Relaxed structures: amorphous SiO2/HfO2 with an oxide layer of 75% Mg and 25% Te

Each slab has the added oxide between SiO2 below and HfO2 above. Learned potentials melted, quenched and relaxed it. DFT then relaxed only its middle, for up to 12 steps.

A slab (Hf24Mg6O106Si24Te2), relaxed in r2SCAN:
162
Lattice="10.5 0 0 0 10.5 0 0 0 28" pbc="T T F"
O 4.413 2.258 5.062
O 3.94 5.146 5.112
O 2.058 3.404 5.251
O 4.41 7.723 5.366
O 2.868 0.084 5.523
O 1.858 6.798 5.521
O 5.436 10.142 5.453
Si 3.628 3.621 5.596
O 9.622 7.086 5.57
O 7.02 7.79 5.728
Si 4.308 0.776 5.811
O 0.536 1.276 5.76
Si 3.434 6.524 5.848
O 0.703 9.109 5.941
Si 5.616 8.594 6.017
O 10.113 3.799 6.092
Si 0.883 2.815 6.18
O 7.891 5.193 6.201
Si 0.564 7.515 6.198
Si 8.194 6.815 6.322
Si 1.424 10.497 6.259
O 8.135 2.381 6.913
Si 8.693 3.921 6.865
O 3.928 3.719 7.185
O 4.317 1.161 7.402
O 3.536 6.479 7.458
O 5.439 8.671 7.634
O 1.507 2.741 7.696
O 0.491 7.145 7.794
O 1.609 0.13 7.881
O 6.822 0.281 7.931
O 8.406 7.182 7.902
Si 4.563 2.6 8.139
Si 7.302 1.797 8.197
O 6.127 2.892 8.237
O 8.848 4.271 8.426
Si 1.221 1.483 8.683
O 10.075 1.519 8.817
Si 9.74 7.282 8.841
Si 6.03 9.64 8.784
Si 3.766 6.489 9.059
O 5.413 6.216 9.267
O 3.94 2.678 9.627
O 3.067 5.129 9.642
O 9.768 8.668 9.67
O 7.739 1.983 9.766
O 7.264 9.152 9.75
O 4.968 10.25 9.803
O 3.266 7.727 9.893
Si 9.021 4.65 9.957
O 9.786 6.08 9.97
O 1.643 1.265 10.24
Si 9.318 1.832 10.199
O 7.49 4.792 10.44
Si 3.601 3.97 10.615
Si 6.119 5.646 10.59
Si 8.642 9.422 10.554
O 9.707 3.344 10.707
O 9.177 0.421 11.009
O 5.163 4.409 11.135
Mg 6.41 2.793 11.34
Si 4.885 10.397 11.433
Mg 2.416 8.155 11.539
O 6.473 6.808 11.61
Si 1.765 0.437 11.69
O 0.947 9.525 11.801
O 3.288 10.24 11.755
O 2.75 3.667 11.877
O 5.457 1.273 11.965
O 8.345 8.761 12.023
O 5.646 9.144 12.156
Si 6.839 8.109 12.495
O 7.659 3.275 12.678
O 1.317 1.408 12.872
O 2.196 6.836 12.939
Mg 10.126 9.289 13.251
Mg 2.426 4.445 13.543
O 10.334 7.436 14.015
O 7.186 7.591 13.952
Te 8.05 3.053 14.446
Si 1.448 7.026 14.367
O 10.096 0.041 14.697
O 2.988 0.154 14.709
Te 4.678 1.011 14.743
O 8.925 4.777 14.703
O 5.882 10.092 14.79
Hf 1.063 1.332 14.928
O 2.783 3.08 15.026
O 1.764 5.556 15.056
O 6.41 3.613 15.203
Hf 8.661 6.934 15.153
O 1.96 8.234 15.31
O 0.084 2.869 15.787
O 8.136 8.448 16.427
O 10.186 6.562 16.489
Hf 2.713 4.302 16.61
O 1.191 0.272 16.718
O 7.8 0.505 16.7
O 4.528 0.562 16.656
Hf 9.777 4.508 16.738
O 4.497 5.334 16.744
O 7.761 5.867 16.713
Hf 2.785 9.418 16.681
O 4.578 8.416 16.785
Hf 6.353 9.534 16.915
Mg 9.665 9.969 16.865
Hf 6.338 4.448 17.139
O 8.265 3.388 17.448
O 1.031 4.719 17.581
O 2.826 2.719 17.849
O 2.392 8.027 18.03
O 5.924 2.784 18.123
Hf 7.848 1.605 18.305
Hf 0.883 6.736 18.308
Hf 4.455 6.913 18.267
Hf 8.23 7.183 18.334
Mg 1.162 1.306 18.418
Hf 4.331 1.586 18.417
O 6.414 8.102 18.39
O 9.904 8.271 18.422
O 9.661 0.708 18.638
O 6.175 0.276 18.722
O 2.856 0.17 18.76
O 6.106 5.591 18.791
O 9.553 5.582 18.8
O 2.852 5.709 18.788
O 0.957 1.523 20.421
O 4.459 1.521 20.419
O 7.959 1.521 20.419
O 0.958 6.774 20.429
O 4.457 6.772 20.423
O 7.963 6.771 20.426
O 0.96 4.248 20.621
O 4.459 4.247 20.62
O 7.962 4.246 20.619
O 0.96 9.496 20.618
O 4.461 9.495 20.616
O 7.964 9.494 20.619
Hf 2.71 0.11 20.904
Hf 6.213 0.109 20.903
Hf 9.711 0.11 20.905
Hf 2.71 5.362 20.912
Hf 6.211 5.359 20.91
Hf 9.71 5.362 20.913
Hf 0.959 2.774 22.007
Hf 4.46 2.772 22.005
Hf 7.96 2.772 22.005
Hf 0.96 8.027 22.011
Hf 4.461 8.025 22.008
Hf 7.962 8.024 22.009
O 2.712 1.479 22.375
O 6.21 1.48 22.373
O 9.707 1.478 22.378
O 2.709 3.92 22.435
O 6.21 3.92 22.433
O 9.71 3.919 22.435
O 2.716 6.731 22.383
O 6.208 6.731 22.378
O 9.708 6.729 22.387
O 2.71 9.172 22.431
O 6.212 9.172 22.43
O 9.713 9.171 22.434

A slab (Hf24Mg6O106Si24Te2), relaxed in r2SCAN:
162
Lattice="10.5 0 0 0 10.5 0 0 0 29" pbc="T T F"
O 0.461 9.756 5.373
O 0.655 1.933 5.478
O 9.621 7.134 5.568
O 3.019 0.403 5.806
O 9.746 4.379 5.872
Si 1.363 0.512 5.982
Si 9.87 8.713 6.066
O 8.379 9.39 6.056
Si 10.28 2.947 6.463
Si 9.252 5.818 6.516
O 5.738 10.232 6.485
O 7.651 5.815 6.921
O 3.642 8.702 6.924
Si 4.124 10.233 6.863
O 8.962 2.128 7.001
O 4.944 6.432 6.999
Si 7.14 9.61 7.113
O 2.16 6.698 7.462
O 0.056 8.493 7.519
O 1.25 0.537 7.598
Si 3.674 7.267 7.634
Si 6.43 6.566 7.714
O 0.745 3.134 7.778
O 6.796 8.162 7.777
O 10.139 5.967 7.872
Si 0.728 7.141 8.115
O 7.773 0.113 8.227
O 4.055 0.388 8.356
Si 8.644 1.46 8.453
Si 0.999 1.764 8.635
O 6.143 5.999 9.235
O 3.961 7.389 9.229
O 10.055 1.213 9.282
O 7.812 2.546 9.332
O 2.231 1.805 9.648
Si 3.064 0.336 9.688
O 0.628 6.902 9.769
O 1.916 9.745 9.886
O 9.287 4.63 9.978
Si 5.334 7.096 10.165
Si 8.119 3.624 10.513
O 6.205 8.422 10.545
Si 10.235 5.788 10.646
Mg 0.099 9.928 10.567
O 8.694 9.076 10.802
O 4.148 0.321 10.883
O 6.795 4.312 11.109
O 5.055 6.249 11.524
O 9.169 6.577 11.572
O 0.759 5.079 11.684
Si 7.031 9.32 11.728
O 8.683 2.819 11.803
O 7.516 0.431 11.966
Si 9.223 8.117 12.028
O 10.261 0.664 12.075
Si 5.827 4.978 12.235
O 0.261 8.557 12.311
Si 8.841 1.306 12.394
Si 4.211 10.373 12.436
O 4.676 3.889 12.655
O 5.563 9.457 12.667
Mg 2.126 7.844 12.795
O 7.833 8.382 12.921
O 2.816 9.692 12.896
O 4.49 1.239 13.252
Si 0.642 5.014 13.32
Mg 0.996 10.381 13.444
O 6.649 5.448 13.562
Si 4.798 2.717 13.784
O 1.62 3.829 13.802
O 3.797 7.179 13.797
O 9.659 4.719 13.879
O 1.317 6.387 13.874
O 8.833 1.756 13.984
Mg 5.863 7.3 14.285
O 6.299 2.807 14.355
Hf 8.1 3.632 14.439
O 1.351 1.394 14.674
Si 2.07 2.791 14.948
O 10.35 9.757 14.902
O 3.698 2.92 14.97
Te 3.055 6.202 15.209
Te 6.752 10.471 15.213
Mg 10.032 1.242 15.516
O 6.113 8.817 15.604
O 4.878 6.562 16.017
O 5.498 0.952 16.234
O 2.179 7.586 16.162
Si 9.604 9.142 16.163
O 8.6 2.951 16.253
O 8.759 7.828 16.261
O 8.488 0.003 16.375
O 1.61 3.181 16.465
O 0.184 9.183 17.463
O 10.389 1.364 17.884
O 6.902 5.959 17.945
Hf 5.069 7.001 17.941
O 3.22 0.679 17.966
O 3.179 5.917 18.005
Hf 5.128 1.627 18.076
Hf 8.387 2.144 18.099
O 10.445 6.362 18.077
Mg 8.483 7.288 18.095
Hf 1.638 7.538 18.1
Hf 1.831 2.225 18.174
O 6.947 0.68 18.257
O 6.489 3.141 18.482
O 3.602 8.392 18.525
O 3.745 3.126 18.606
O 6.216 8.443 18.726
O 8.874 3.796 19.143
O 1.359 3.79 19.34
O 8.796 8.95 19.321
Hf 10.352 10.229 19.264
Hf 7.021 4.831 19.49
Hf 3.19 4.802 19.59
Hf 10.344 5.15 19.581
O 1.416 8.982 19.615
Hf 3.184 10.001 19.613
Hf 7.076 9.848 19.702
O 5.037 0.556 19.928
O 1.607 0.977 19.946
O 5.096 5.739 19.861
O 8.725 0.976 19.966
O 1.654 6.249 20.009
O 8.562 6.173 20.009
O 3.357 2.729 21.582
O 6.859 2.73 21.582
O 10.36 2.728 21.584
O 3.36 7.979 21.58
O 6.863 7.981 21.579
O 10.363 7.981 21.578
O 3.359 0.202 21.775
O 6.862 0.204 21.776
O 10.359 0.201 21.778
O 3.36 5.453 21.777
O 6.858 5.452 21.777
O 10.357 5.452 21.779
Hf 1.609 1.316 22.066
Hf 5.11 1.317 22.064
Hf 8.611 1.318 22.067
Hf 1.609 6.566 22.062
Hf 5.109 6.568 22.063
Hf 8.607 6.566 22.064
Hf 3.359 3.98 23.166
Hf 6.857 3.98 23.166
Hf 10.358 3.98 23.168
Hf 3.359 9.23 23.164
Hf 6.86 9.231 23.164
Hf 10.36 9.228 23.165
O 1.609 2.684 23.539
O 5.109 2.684 23.537
O 8.611 2.685 23.539
O 1.609 7.935 23.533
O 5.112 7.936 23.534
O 8.61 7.935 23.535
O 1.609 5.126 23.59
O 5.109 5.126 23.591
O 8.605 5.126 23.593
O 1.61 10.376 23.592
O 5.109 10.376 23.588
O 8.609 10.377 23.593

A slab (Hf24Mg6O106Si24Te2), relaxed in r2SCAN:
162
Lattice="10.5 0 0 0 10.5 0 0 0 29" pbc="T T F"
O 3.448 8.718 5.335
O 0.634 7.739 5.489
O 6.03 9.548 5.464
O 8.596 8.468 5.823
O 4.009 0.845 5.931
Si 4.506 9.771 6.046
O 7.993 0.663 6.096
Si 2.166 7.961 6.06
O 9.42 3.087 6.214
Si 7.485 9.611 6.237
O 9.349 5.873 6.306
O 2.666 6.396 6.287
O 3.148 3.468 6.398
Si 9.773 7.464 6.379
O 10.472 0.589 6.48
Si 9.185 1.55 6.774
Si 3.411 1.947 6.993
Si 9.834 4.478 7.02
Si 2.521 4.906 6.995
O 0.948 4.583 7.169
O 1.863 9.152 7.175
Si 1.078 0.036 7.536
O 4.611 9.432 7.644
O 2.069 1.305 7.652
O 7.209 9.273 7.8
O 10.144 7.732 7.956
O 4.399 2.02 8.291
O 8.902 1.745 8.374
O 3.348 5.159 8.352
O 9.188 4.302 8.508
Si 5.838 8.989 8.598
O 0.243 10.16 8.876
O 5.655 7.423 8.987
Si 9.478 2.92 9.327
Si 10.318 8.646 9.335
Si 4.481 1.079 9.657
O 0.531 2.622 9.709
O 5.448 10.213 9.702
O 6.287 4.907 9.824
Si 3 5.01 9.937
O 2.889 0.892 10.085
Si 5.604 6.281 10.145
O 2.936 3.456 10.397
O 1.565 5.564 10.414
O 0.875 7.955 10.371
O 9.106 9.009 10.363
Si 1.888 2.21 10.586
O 8.47 2.96 10.585
O 4.065 5.992 10.62
O 5.203 1.923 10.912
Mg 6.484 3.568 11.147
Si 1.161 6.736 11.449
O 6.269 7.043 11.451
O 9.156 0.821 11.834
Si 9.223 9.708 11.849
O 1.463 1.699 12.011
Si 8.704 2.337 12.103
Mg 1.898 10.337 12.099
O 8.09 5.252 12.186
O 10.479 6.054 12.341
O 2.253 7.283 12.518
O 7.84 9.16 12.516
Si 6.745 6.036 12.604
O 3.752 10.475 12.628
Te 5.277 0.989 12.735
O 7.234 2.479 12.704
O 0.104 9.397 12.671
O 9.795 3.369 12.756
O 5.653 4.862 12.79
Si 9.477 4.955 12.992
O 4.491 2.434 13.665
O 7.09 6.922 13.937
Si 7.366 8.55 13.923
Si 2.525 7.098 14.165
O 3.37 5.723 14.415
O 5.964 9.209 14.368
Hf 4.742 4.285 14.497
O 9.245 5.155 14.573
O 3.461 8.41 14.571
Mg 0.034 8.792 14.596
O 1.156 7.284 14.944
O 8.556 8.824 14.923
Si 4.769 8.795 15.412
O 6.355 4.582 15.514
Te 2.275 2.067 15.838
Hf 8.077 5.458 16.103
O 3.664 3.252 16.169
O 0.044 9.979 16.23
O 0.781 3.064 16.282
O 5.208 7.51 16.303
O 4.7 10.116 16.386
Mg 8.791 8.952 16.772
O 9.237 7.006 16.897
O 8.916 4.326 17.53
O 2.13 1.34 17.668
O 6.733 5.542 17.936
O 7.098 8.747 17.902
O 6.903 1.602 17.956
O 1.651 8.483 18.021
Hf 0.692 10.264 18.021
O 1.075 5.176 18.146
Hf 5.691 10.354 18.117
Hf 0.025 3.359 18.216
Hf 5.474 7.141 18.217
Hf 0.266 7.045 18.251
O 9.849 1.386 18.534
Mg 5.464 2.981 18.465
O 9.681 9.065 18.694
O 3.821 6.401 18.909
O 4.679 8.886 19.017
O 4.605 1.171 19.104
O 3.778 3.577 19.194
Hf 7.956 5.076 19.501
Hf 2.836 1.741 19.633
Hf 8.087 1.759 19.551
Hf 2.542 5.107 19.575
O 9.229 6.674 19.608
Mg 2.837 8.425 19.65
Hf 8.076 8.454 19.684
O 9.229 3.505 19.831
O 1.375 3.262 19.954
O 6.707 3.382 19.994
O 7.155 10.374 20.006
O 1.719 10.498 19.966
O 1.454 6.877 20.1
O 6.692 6.936 20.056
O 2.691 1.646 21.704
O 7.94 1.636 21.705
O 2.693 5.134 21.699
O 7.942 5.138 21.702
O 2.693 8.637 21.703
O 7.943 8.632 21.705
O 0.163 1.64 21.896
O 5.415 1.635 21.898
O 0.166 5.138 21.892
O 5.417 5.135 21.895
O 0.168 8.64 21.898
O 5.417 8.634 21.895
Hf 1.284 3.389 22.186
Hf 6.532 3.387 22.188
Hf 1.284 6.886 22.183
Hf 6.535 6.885 22.188
Hf 1.281 10.391 22.188
Hf 6.532 10.385 22.189
Hf 3.947 1.637 23.287
Hf 9.197 1.637 23.288
Hf 3.948 5.135 23.284
Hf 9.2 5.136 23.286
Hf 3.948 8.634 23.286
Hf 9.198 8.635 23.287
O 2.655 3.393 23.661
O 5.097 3.385 23.712
O 7.907 3.389 23.658
O 10.348 3.387 23.711
O 2.656 6.886 23.655
O 5.097 6.884 23.712
O 7.907 6.887 23.662
O 10.348 6.886 23.708
O 2.654 10.392 23.657
O 5.094 10.383 23.711
O 7.904 10.386 23.658
O 10.345 10.388 23.713

A slab (Hf24Mg6O106Si24Te2), relaxed in r2SCAN:
162
Lattice="10.5 0 0 0 10.5 0 0 0 28" pbc="T T F"
O 6.463 9.793 5.006
O 0.962 0.732 5.06
O 8.982 10.395 5.067
O 8.366 7.775 5.244
O 3.79 0.089 5.288
O 9.45 2.54 5.308
O 7.145 3.904 5.387
O 9.337 5.275 5.617
Si 7.912 9.303 5.585
Si 9.97 1.032 5.667
O 4.889 5.607 5.69
O 4.597 8.189 5.734
Si 5.062 9.721 5.844
Si 2.286 0.317 5.924
O 4.737 3.018 5.93
Si 8.681 3.822 5.955
Si 5.747 4.28 6.122
Si 9.066 6.73 6.299
Si 4.341 6.861 6.595
O 0.046 7.358 6.629
O 1.889 9.407 6.635
O 2.49 1.681 6.797
O 2.732 6.909 6.94
Si 3.699 2.698 7.12
Si 1.471 7.931 7.193
O 7.829 9.237 7.219
O 9.979 0.842 7.283
O 5.452 10.163 7.383
O 8.748 3.639 7.575
O 8.011 6.479 7.558
O 3.157 4.156 7.66
O 6.177 4.528 7.673
O 5.326 6.929 7.905
O 4.516 2.015 8.339
O 0.675 4.201 8.299
Si 6.609 5.971 8.279
Si 6.807 9.943 8.273
O 7.705 0.732 8.738
O 1.029 7.888 8.717
Si 9.336 0.807 8.754
Si 9.745 3.662 8.847
Si 2.209 4.346 8.994
O 9.812 2.161 9.482
O 2.13 9.912 9.545
O 9.944 10.009 9.52
O 6.357 9.248 9.65
Si 0.739 9.074 9.727
Si 4.121 2.273 9.898
O 2.661 2.995 9.893
O 2.533 5.612 9.888
O 6.551 5.926 9.896
O 9.127 4.575 10.026
O 4.132 0.773 10.524
Si 3.134 10.063 10.776
O 5.18 2.989 10.961
O 4.135 8.735 11.032
O 0.635 8.287 11.096
Si 5.821 9.095 11.167
Mg 3.231 6.642 11.324
Si 6.573 6.224 11.475
Si 9.224 4.736 11.641
O 6.663 7.814 11.72
O 10.388 5.82 11.901
O 2.122 10.419 11.949
O 7.782 5.403 12.132
O 5.088 5.987 12.276
Si 0.514 7.239 12.311
O 6.001 10.194 12.293
O 9.553 3.379 12.418
Te 5.306 2.288 12.828
O 2.021 7.048 12.88
O 7.081 2.639 13.18
O 10.007 7.978 13.301
Si 1.772 0.296 13.457
O 4.509 3.87 13.516
O 0.152 0.394 13.667
Hf 9.031 1.964 13.76
O 2.578 1.601 13.949
Si 4.881 5.4 13.86
Mg 6.584 9.639 14.075
O 8.168 0.242 14.25
O 2.523 9.645 14.36
Hf 9.608 9.261 14.669
O 6.211 5.569 14.765
O 3.79 6.082 14.846
Mg 2.33 7.713 14.835
O 7.801 8.212 14.787
Hf 3.575 0.615 15.436
O 5.084 9.604 15.378
O 5.01 2.012 15.475
O 9.71 2.51 15.453
Hf 7.588 6.587 15.842
O 0.561 8.46 15.773
O 8.799 5.021 16.249
O 1.88 0.924 16.671
Hf 4.617 5.677 16.945
O 3.511 7.577 16.921
O 9.48 0.189 16.979
O 3.507 3.976 17.049
Hf 0.112 1.936 17.13
O 6.167 7.127 17.183
O 8.925 7.489 17.183
Te 10.243 5.716 17.316
Hf 5.144 8.998 17.294
O 4.279 0.432 17.41
Hf 5.183 2.567 17.388
O 0.622 3.932 17.394
O 6.118 4.391 17.493
Mg 10.351 8.976 17.545
O 6.85 1.932 18.199
O 6.806 9.486 18.204
O 1.526 9.225 18.538
Hf 8.179 0.438 18.569
Hf 2.647 0.466 18.626
Mg 7.867 3.757 18.626
Hf 2.325 3.924 18.686
Hf 2.571 7.511 18.723
O 9.329 2.181 18.846
O 1.454 5.84 18.832
Mg 7.851 7.842 18.772
O 1.45 2.077 18.874
O 9.183 5.431 18.893
O 4.03 5.836 18.929
O 3.977 2.333 19.067
O 4.053 9.074 19.085
O 9.265 9.252 19.174
O 2.859 0.461 20.715
O 8.112 0.467 20.701
O 2.86 3.95 20.722
O 8.112 3.962 20.701
O 2.862 7.449 20.715
O 8.114 7.46 20.699
O 0.137 0.463 20.911
O 5.383 0.463 20.899
O 0.138 3.961 20.914
O 5.385 3.961 20.904
O 0.14 7.463 20.906
O 5.386 7.459 20.895
Hf 4.265 2.211 21.201
Hf 9.521 2.213 21.193
Hf 4.267 5.709 21.2
Hf 9.523 5.713 21.189
Hf 4.269 9.209 21.192
Hf 9.524 9.213 21.19
Hf 1.605 0.459 22.302
Hf 6.853 0.463 22.284
Hf 1.603 3.958 22.306
Hf 6.856 3.963 22.286
Hf 1.604 7.458 22.3
Hf 6.855 7.462 22.281
O 0.452 2.21 22.73
O 2.896 2.203 22.679
O 5.704 2.212 22.72
O 8.143 2.216 22.658
O 0.452 5.713 22.726
O 2.895 5.707 22.674
O 5.705 5.716 22.72
O 8.144 5.716 22.653
O 0.453 9.21 22.727
O 2.896 9.204 22.663
O 5.704 9.213 22.714
O 8.143 9.213 22.651

A slab (Hf24Mg6O106Si24Te2), relaxed in r2SCAN:
162
Lattice="10.5 0 0 0 10.5 0 0 0 29" pbc="T T F"
O 3.967 4.629 5.325
O 3.258 1.998 5.561
O 1.226 3.705 5.617
O 4.621 7.228 5.658
Si 2.859 3.557 5.92
O 6.643 5.344 5.988
Si 5.016 5.669 6.072
O 6.356 9.007 6.323
O 9.648 1.973 6.389
O 9.304 4.615 6.368
O 8.404 7.239 6.426
O 3.869 9.921 6.377
O 8.76 9.915 6.55
Si 10.417 3.417 6.599
Si 4.815 8.59 6.592
Si 3.644 0.997 6.807
Si 8.084 5.656 6.753
Si 7.81 8.662 6.955
Si 8.967 0.831 7.337
O 5.014 1.647 7.396
O 2.965 3.715 7.532
O 4.716 5.544 7.65
O 2.458 1.23 7.949
O 7.546 1.38 7.896
O 0.539 3.223 8.118
O 4.599 8.04 8.121
O 2.336 6.853 8.306
O 8.011 5.58 8.382
Si 6.07 1.26 8.543
Si 2.073 2.758 8.484
Si 3.93 6.607 8.548
O 9.85 0.458 8.632
O 7.625 8.585 8.588
O 5.637 10.237 8.911
O 10.43 6.488 9.105
O 0.984 8.976 9.197
Si 1.248 7.392 9.351
Si 9.009 5.852 9.632
O 5.859 2.348 9.729
Si 6.545 9.095 9.725
Si 0.06 10.109 9.823
O 2.383 3.196 9.986
O 4.045 6.165 10.077
O 9.165 4.477 10.447
O 6.231 5.006 10.443
O 5.934 7.783 10.41
O 0.936 0.738 10.601
O 8.494 6.949 10.712
Si 5.936 3.475 10.892
O 1.836 7.271 10.854
Si 5.41 6.341 10.962
O 9.782 9.245 10.989
O 7.122 9.929 11.032
Si 2.815 3.6 11.474
O 4.429 3.465 11.648
O 9.817 2.454 11.771
O 7.233 3.082 11.786
Si 8.763 3.714 11.836
Si 9.318 7.863 11.753
Si 0.622 1.586 11.931
O 2.078 4.944 12.04
Si 1.558 6.518 12.243
O 2.081 2.372 12.345
O 5.196 6.293 12.505
O 10.48 6.963 12.482
Si 7.3 9.671 12.64
O 8.27 8.363 12.884
O 0.566 0.636 13.221
O 8.971 4.535 13.16
O 5.857 9.372 13.316
O 8.062 0.361 13.439
O 2.359 7.024 13.546
Mg 2.434 0.998 13.817
Mg 4.144 6.139 14.015
O 3.303 9.799 14.061
Si 4.799 9.268 14.529
Hf 9.579 0.384 14.718
Mg 8.705 4.028 14.931
O 4.414 7.784 15.088
O 0.323 9.331 15.065
O 9.897 2.307 15.239
Hf 2.062 8.389 15.197
O 4.991 2.016 15.629
O 2.144 1.365 15.655
O 4.388 5.196 15.689
O 5.252 10.1 15.815
O 0.9 6.885 15.91
Te 9.578 7.224 15.856
O 7.08 4.13 15.957
Mg 6.591 1.034 16.248
O 8.287 10.451 16.272
O 9.16 5.476 16.395
Hf 0.838 2.566 16.684
Hf 5.142 3.682 16.652
Hf 3.686 0.724 16.823
Mg 4.96 6.785 16.777
O 1.689 4.397 16.911
O 2.778 9.193 16.89
O 9.49 8.088 17.572
O 3.541 2.583 17.659
O 6.698 2.659 17.748
O 6.536 7.913 17.654
O 9.662 3.253 17.78
Hf 7.962 4.326 17.866
O 3.111 6.796 17.898
O 0.594 1.125 17.96
Hf 7.792 9.548 18.06
O 6.14 0.187 18.168
O 5.859 5.342 18.19
Te 2.355 5.109 18.506
O 3.367 0.164 18.822
Hf 2.988 8.722 18.947
O 0.673 5.752 18.972
O 8.322 5.88 19.157
O 8.476 0.52 19.271
Hf 9.955 1.979 19.378
Hf 6.469 6.892 19.369
Hf 9.934 7.185 19.444
Hf 6.53 1.701 19.476
Mg 3.063 1.994 19.559
O 4.75 8.117 19.812
O 8.128 8.32 19.832
O 1.164 8.38 19.781
O 4.877 2.735 19.948
O 1.241 2.917 19.881
O 8.137 3.076 19.852
O 9.98 1.75 21.53
O 2.985 1.75 21.535
O 6.481 1.752 21.533
O 2.984 7 21.533
O 6.477 7.001 21.535
O 9.982 6.999 21.531
O 2.985 4.277 21.726
O 6.479 4.278 21.727
O 9.984 4.275 21.726
O 2.985 9.527 21.727
O 6.48 9.529 21.725
O 9.982 9.527 21.726
Hf 1.234 3.161 22.013
Hf 4.732 3.16 22.017
Hf 8.231 3.162 22.015
Hf 1.233 8.413 22.012
Hf 4.733 8.41 22.016
Hf 8.232 8.413 22.015
Hf 2.985 0.496 23.117
Hf 6.483 0.498 23.117
Hf 9.983 0.5 23.115
Hf 2.984 5.747 23.117
Hf 6.481 5.746 23.119
Hf 9.984 5.747 23.114
O 1.229 1.793 23.487
O 4.736 1.791 23.493
O 8.235 1.791 23.49
O 1.236 4.599 23.541
O 4.731 4.597 23.548
O 8.232 4.597 23.541
O 1.23 7.041 23.484
O 4.732 7.04 23.491
O 8.234 7.038 23.485
O 4.733 9.848 23.544
O 8.232 9.849 23.541
O 1.235 9.851 23.539

A slab (Hf24Mg6O106Si24Te2), relaxed in r2SCAN:
162
Lattice="10.5 0 0 0 10.5 0 0 0 29" pbc="T T F"
O 2.502 4.258 5.257
O 5.231 5.897 5.479
O 10.445 3.09 5.675
Si 3.899 4.96 5.906
O 7.493 2.953 6.101
O 7.966 6.501 6.136
O 4.702 3.563 6.234
Si 1.437 3.488 6.27
Si 9.06 3.06 6.615
Si 6.396 6.218 6.623
O 0.376 6.528 6.648
O 2.119 2.193 6.934
O 3.147 6.063 6.879
Si 6.14 3.351 6.983
Si 9.309 6.097 7.018
O 9.16 4.525 7.26
O 5.918 7.503 7.479
O 9.197 1.808 7.649
O 1.319 4.409 7.63
O 6.425 4.864 7.56
Si 1.668 5.991 7.569
O 5.834 2.175 8.053
O 5.696 10.062 8.217
O 3.481 0.656 8.299
Si 2.323 1.757 8.486
O 9.209 6.753 8.467
Si 6.169 8.598 8.638
Si 5.029 0.92 8.717
O 7.749 8.847 8.829
O 0.892 1.212 9.008
O 1.892 6.64 9.049
Si 9.854 1.72 9.131
O 4.371 5.507 9.545
O 2.777 2.86 9.612
Mg 6.231 5.399 9.641
Si 8.669 7.753 9.631
O 5.241 8.158 9.857
O 9.171 0.605 10.025
O 9.803 3.101 9.998
Si 3.027 6.074 10.098
O 5.209 1.184 10.264
O 7.53 6.904 10.587
O 9.795 8.232 10.626
O 6.778 4.071 10.851
O 2.214 5.018 11.013
Si 2.443 3.43 11.085
O 3.129 7.317 11.156
Si 4.472 8.245 11.26
Mg 9.908 10.126 11.484
Mg 5.676 2.418 11.559
Si 10.029 2.964 11.612
O 3.9 9.686 11.635
O 1.123 2.92 11.821
Mg 0.729 7.469 11.785
O 1.213 9.352 11.966
O 3.647 3.031 12.146
O 9.203 4.222 12.188
Si 7.585 4.313 12.238
Si 7.115 7.2 12.225
O 5.525 7.568 12.281
O 9.592 1.65 12.491
Si 2.591 9.81 12.606
O 7.248 5.749 12.916
O 7.943 8.347 12.947
O 2.446 0.827 13.097
O 6.983 3.07 13.056
O 0.124 6.505 13.301
O 4.946 1.407 13.536
Si 3.459 2.011 13.471
O 7.818 0.502 13.819
O 3.003 8.743 13.802
Si 9.539 1.275 14.127
O 10.051 10.203 14.207
Hf 6.544 1.916 14.642
O 0.411 2.12 14.678
O 2.893 2.767 14.79
Si 10.287 6.635 14.825
Hf 7.972 9.27 14.78
O 5.861 9.083 14.923
O 8.631 2.196 15.296
O 9.345 7.874 15.287
O 5.521 3.411 15.403
Te 4.106 8.609 15.363
Si 1.543 2.565 15.698
O 3.617 5.386 15.706
O 9.656 5.4 15.713
O 1.207 7.085 15.659
Mg 0.237 9.231 15.886
O 3.408 10.262 15.919
Si 4.912 4.607 16.22
O 6.679 0.798 16.379
O 9.122 10.159 16.514
O 1.23 3.983 16.57
O 6.078 5.67 16.596
O 1.723 1.476 16.893
Hf 2.104 5.837 16.869
Hf 8.584 1.337 17.179
Hf 9.625 4.868 17.573
O 7.241 8.683 17.616
O 1.206 9.138 17.672
O 8.063 3.539 17.788
O 4.611 4.03 17.783
Hf 2.724 0.023 17.904
O 4.359 9.037 17.864
Hf 6.071 10.285 18.017
O 0.486 6.181 18.286
O 4.493 1.087 18.408
Hf 6.567 4.974 18.365
O 8.307 6.095 18.444
O 2.937 6.741 18.487
O 7.392 0.979 18.84
O 9.914 1.511 18.854
Hf 0.951 7.938 19.244
Te 0.854 2.705 19.317
Hf 7.742 7.876 19.29
Hf 4.225 2.788 19.404
O 5.972 6.561 19.442
Hf 4.349 7.799 19.422
O 2.281 1.375 19.516
Mg 8.116 2.574 19.648
O 9.62 8.615 19.729
O 6.096 3.625 19.864
O 2.684 3.936 19.925
O 9.692 3.9 19.901
O 2.633 9.036 19.871
O 6.077 9.133 19.891
O 0.865 2.626 21.518
O 4.362 2.626 21.518
O 7.864 2.629 21.517
O 0.866 7.877 21.52
O 4.364 7.877 21.521
O 7.867 7.878 21.52
O 0.871 5.154 21.715
O 4.369 5.153 21.714
O 7.87 5.155 21.712
O 0.869 10.402 21.714
O 4.368 10.402 21.714
O 7.869 10.404 21.711
Hf 2.619 4.038 22.004
Hf 6.119 4.04 22.002
Hf 9.619 4.04 22.002
Hf 2.618 9.289 22.006
Hf 6.118 9.29 22.003
Hf 9.618 9.29 22.004
Hf 0.869 1.375 23.102
Hf 4.369 1.375 23.102
Hf 7.87 1.376 23.101
Hf 0.871 6.625 23.105
Hf 4.371 6.623 23.105
Hf 7.871 6.624 23.104
O 2.62 0.227 23.528
O 6.121 0.228 23.527
O 9.619 0.228 23.528
O 2.615 2.668 23.477
O 6.116 2.67 23.473
O 9.616 2.67 23.474
O 2.622 5.476 23.529
O 6.122 5.478 23.528
O 9.62 5.478 23.528
O 2.616 7.918 23.48
O 6.117 7.919 23.476
O 9.619 7.919 23.477
